Relaxed point defects in MoTa8N9 (R3m)

Each is one defect in a periodic cell, named by the atoms that it adds and removes. Nearby atoms may have rearranged, and its site needn't be the most stable one. Unless it was free, the lattice is the bulk crystal's, which may come from another functional.

One interstitial H atom (HMo2N18Ta16), relaxed in r2SCAN with the lattice free:
37
Lattice="-4.4117 2.5477 11.4888 -0.0024 -0.0014 -17.2337 -4.4112 -2.5468 22.9775" pbc="T T T"
N -2.954 1.637 -7.216
N -2.955 1.662 -4.344
Ta -2.978 -0.039 -2.913
Ta -4.436 2.518 -2.926
N -2.969 1.669 -1.482
Ta -2.958 -0.036 -0.041
Ta -4.44 2.516 -0.033
N -2.957 1.663 1.39
Ta -2.975 0.043 2.829
Mo -4.442 2.515 2.845
N -4.457 -0.853 4.273
N -5.927 1.657 4.276
N -2.956 1.664 4.273
Ta -2.979 -0.041 5.701
Ta -4.441 2.515 5.694
N -4.436 -0.866 7.145
N -2.968 1.644 7.12
N -5.912 1.666 7.141
Ta -5.921 -0.035 8.576
Ta -2.956 -0.042 8.574
Ta -4.491 2.486 8.585
N -4.437 -0.882 10.006
N -5.927 1.657 9.999
Ta -5.908 -0.02 11.447
Ta -2.971 -0.019 11.449
Mo -4.435 2.518 11.455
N -4.437 -0.868 12.879
N -5.897 1.674 12.871
Ta -5.849 -0.074 14.318
H -7.373 0.823 14.305
N -4.435 -0.868 15.762
N -5.89 1.679 15.762
Ta -5.923 -0.035 17.19
N -4.458 -0.868 18.609
N -5.925 1.658 18.617
Ta -5.912 -0.015 20.063
Ta -5.9 -0.039 22.938
